Relaxed surfaces of GeSn2O6 (P42/mnm)

Miller indices refer to the conventional cell with roughly a = 4.6 Å, c = 9.2 Å. A slab's termination, or an adsorbate's site, needn't be the most stable one. Unless it was free, the lattice is the bulk crystal's, which may come from another functional.

A (110) slab (8 Ge, 48 O and 16 Sn atoms), relaxed in r2SCAN+rVV10:
72
Lattice="6.5515 0 0 0 9.2559 0 0 0 26.8371" pbc="T T F"
O 0 0 7.084
O 0 3.196 7.151
O 0 6.06 7.151
Ge 0 4.628 8.225
Sn 0 1.552 8.283
O 2 4.628 8.311
O 4.551 4.628 8.311
Sn 0 7.704 8.283
O 2.089 1.415 8.42
O 4.463 1.415 8.42
O 2.089 7.841 8.42
O 4.463 7.841 8.42
Sn 3.276 3.066 8.627
Sn 3.276 6.19 8.627
Ge 3.276 0 8.754
O 0 3.178 9.639
O 0 6.078 9.639
O 0 0 9.809
O 3.276 0 10.536
O 3.276 3.165 10.615
O 3.276 6.09 10.615
Ge 0 0 11.654
Sn 0 3.09 11.654
Sn 0 6.166 11.654
O 1.243 1.456 11.767
O 5.309 1.456 11.767
O 1.378 4.628 11.753
O 5.173 4.628 11.753
O 1.243 7.8 11.767
O 5.309 7.8 11.767
Sn 3.276 1.554 11.924
Ge 3.276 4.628 11.871
Sn 3.276 7.702 11.924
O 3.276 3.203 13.098
O 3.276 6.053 13.098
O 3.276 0 13.229
O 0 0 13.608
O 0 3.203 13.739
O 0 6.053 13.739
Sn 0 1.554 14.913
Sn 0 7.702 14.913
Ge 0 4.628 14.966
O 2.033 1.456 15.07
O 4.518 1.456 15.07
O 1.897 4.628 15.084
O 4.654 4.628 15.084
O 2.033 7.8 15.07
O 4.518 7.8 15.07
Ge 3.276 0 15.183
Sn 3.276 3.09 15.183
Sn 3.276 6.166 15.183
O 0 3.165 16.222
O 0 6.09 16.222
O 0 0 16.301
O 3.276 0 17.028
O 3.276 3.178 17.198
O 3.276 6.078 17.198
Ge 0 0 18.083
Sn 0 3.066 18.21
Sn 0 6.19 18.21
O 1.187 1.415 18.417
O 5.364 1.415 18.417
O 1.187 7.841 18.417
O 5.364 7.841 18.417
O 1.276 4.628 18.526
O 5.276 4.628 18.526
Sn 3.276 1.552 18.554
Ge 3.276 4.628 18.612
Sn 3.276 7.704 18.554
O 3.276 3.196 19.686
O 3.276 6.06 19.686
O 3.276 0 19.753

A (100) slab (6 Ge, 36 O and 12 Sn atoms), relaxed in r2SCAN+rVV10:
54
Lattice="4.6326 0 0 0 9.2559 0 0 0 27.7918" pbc="T T F"
O 0.567 4.628 6.963
O 0.757 1.402 7.14
O 0.757 7.853 7.14
Ge 0.206 0 8.124
Sn 0.062 3.05 8.062
Sn 0.062 6.206 8.062
O 3.67 1.434 8.881
O 3.67 7.822 8.881
O 3.555 4.628 8.958
O 1.341 0 9.544
O 1.414 3.173 9.57
O 1.414 6.083 9.57
Sn 2.369 1.551 10.429
Ge 2.333 4.628 10.392
Sn 2.369 7.705 10.429
O 3.24 3.194 11.264
O 3.24 6.062 11.264
O 3.346 0 11.371
O 1.017 4.628 11.785
O 0.928 1.452 11.882
O 0.928 7.804 11.882
Ge 0.044 0 12.738
Sn 0.038 3.09 12.734
Sn 0.038 6.166 12.734
O 3.789 1.449 13.595
O 3.789 7.807 13.595
O 3.695 4.628 13.69
O 1.379 0 14.102
O 1.472 3.179 14.197
O 1.472 6.076 14.197
Sn 2.354 1.538 15.057
Ge 2.36 4.628 15.054
Sn 2.354 7.718 15.057
O 3.245 3.176 15.91
O 3.245 6.08 15.91
O 3.334 0 16.007
O 1.03 4.628 16.421
O 0.924 1.434 16.527
O 0.924 7.822 16.527
Ge 0.017 0 17.4
Sn 0.053 3.077 17.363
Sn 0.053 6.179 17.363
O 3.73 1.455 18.222
O 3.658 4.628 18.247
O 3.73 7.801 18.222
O 1.239 0 18.834
O 1.354 3.194 18.911
O 1.354 6.062 18.911
Sn 2.378 1.578 19.73
Ge 2.522 4.628 19.667
Sn 2.378 7.678 19.73
O 3.074 3.226 20.652
O 3.074 6.03 20.652
O 2.883 0 20.829

A (101) slab (6 Ge, 36 O and 12 Sn atoms), relaxed in r2SCAN+rVV10 with the first 18 atoms held:
54
Lattice="4.6326 0 0 0 10.3505 0 0 0 25.631" pbc="T T F"
O 1.445 2.713 11.283
O 0.871 7.888 11.283
Ge 2.316 1.028 11.414
Ge 0 6.204 11.414
O 3.762 4.52 11.545
O 3.187 9.695 11.545
O 0.965 0.424 12.622
O 1.351 5.599 12.622
O 3.187 1.933 12.841
Sn 2.316 3.79 12.796
O 3.762 7.108 12.841
Sn 0 8.965 12.796
O 0.871 3.226 14.13
O 1.445 8.401 14.13
Sn 0 1.369 14.174
Sn 2.316 6.544 14.174
O 3.281 4.735 14.348
O 3.667 9.91 14.348
O 1.749 4.642 6.973
O 0.567 9.818 6.973
O 3.261 1.728 7.16
O 3.688 6.903 7.16
Ge 2.378 3.13 7.607
Ge 4.571 8.306 7.607
Sn 4.541 0.738 8.459
O 0.97 2.486 8.507
Sn 2.408 5.913 8.459
O 1.346 7.662 8.507
O 3.298 4.102 8.815
O 3.651 9.277 8.815
O 1.379 0.137 9.96
O 0.937 5.312 9.96
O 3.63 1.658 10.13
Sn 0.046 3.453 10.087
O 3.319 6.833 10.13
Sn 2.271 8.628 10.087
O 1.396 0.601 15.488
Ge 4.576 4.114 15.526
O 0.92 5.776 15.488
Ge 2.372 9.29 15.526
O 3.653 2.443 15.656
O 3.296 7.619 15.656
O 1.15 3.421 16.76
O 1.166 8.596 16.76
O 3.684 5.08 16.923
O 3.265 10.255 16.923
Sn 2.261 1.688 17.043
Sn 0.055 6.863 17.043
Sn 2.196 4.482 18.1
Sn 0.121 9.658 18.1
O 1.054 0.902 18.511
O 1.262 6.078 18.511
O 3.013 2.801 18.582
O 3.936 7.976 18.582

A (201) slab (10 Ge, 60 O and 20 Sn atoms), relaxed in r2SCAN+rVV10 with the first 37 atoms held:
90
Lattice="4.6326 0 0 0 19.0826 0 0 0 26.9449" pbc="T T F"
O 1.351 7.526 11.191
Sn 0 13.838 11.378
O 3.187 1.187 11.498
O 0.871 18.449 11.634
Sn 2.316 5.798 11.754
O 3.667 12.11 11.94
O 1.445 10.589 12.055
Ge 0 16.833 12.128
O 3.187 3.995 12.201
O 0.965 2.475 12.315
Sn 2.316 8.786 12.501
O 3.762 15.218 12.621
O 1.445 13.397 12.758
Sn 0 0.746 12.877
O 3.281 7.058 13.064
O 0.871 5.537 13.178
Ge 2.316 11.782 13.251
O 3.762 18.026 13.324
O 1.351 16.505 13.438
Sn 0 3.734 13.625
O 3.187 10.166 13.745
O 0.871 8.345 13.881
Sn 2.316 14.777 14.001
O 3.667 2.006 14.187
O 1.445 0.485 14.302
Ge 0 6.73 14.375
O 3.187 12.974 14.448
O 0.965 11.454 14.562
Sn 2.316 17.765 14.748
O 3.762 5.114 14.868
O 1.445 3.293 15.005
Sn 0 9.725 15.124
O 3.281 16.037 15.311
O 0.871 14.516 15.425
Ge 2.316 1.678 15.498
O 3.762 7.922 15.571
O 1.351 6.402 15.685
O 0.527 0.435 7.035
O 0.554 3.701 7.633
O 3.652 16.674 7.81
Ge 4.543 18.135 7.963
O 1.713 14.345 8.12
Sn 0.054 1.95 8.361
O 0.689 6.746 8.561
O 3.617 0.271 8.919
O 3.257 11.554 8.979
O 1.331 17.679 8.958
Sn 0.029 4.95 9.108
Ge 2.335 12.989 9.074
O 0.723 9.441 9.251
Sn 2.362 15.913 9.28
O 3.531 3.192 9.592
O 1.39 1.612 9.829
Ge 0.168 7.87 9.874
O 3.247 14.23 10.031
O 0.939 12.557 10.1
O 3.65 6.263 10.301
Sn 2.3 18.889 10.342
O 1.388 4.419 10.519
Sn 4.523 10.791 10.471
O 3.32 17.162 10.715
O 0.912 15.654 10.879
Ge 2.305 2.825 10.999
O 3.671 8.999 11.005
Sn 0.015 12.707 15.848
O 3.264 0.025 15.997
O 0.92 17.268 16.236
Sn 2.278 4.712 16.344
O 3.619 11.006 16.368
O 3.222 2.882 16.637
O 1.342 9.452 16.631
Ge 4.581 15.669 16.584
O 1.113 1.231 16.824
Sn 2.392 7.69 17.033
O 3.629 14.054 17.035
O 1.294 12.177 17.345
Sn 0.028 18.671 17.514
O 3.074 5.978 17.67
Ge 2.469 10.609 17.715
O 3.694 16.838 17.818
Sn 0.082 2.575 17.911
O 1.025 4.209 17.915
O 1.112 15.126 17.954
O 3.044 9.053 18.358
Sn 2.36 13.483 18.497
O 3.948 1.013 18.771
O 3.029 11.709 19.047
Sn 2.142 16.461 19.01
O 1.256 18.139 19.094
O 2.791 14.845 19.921
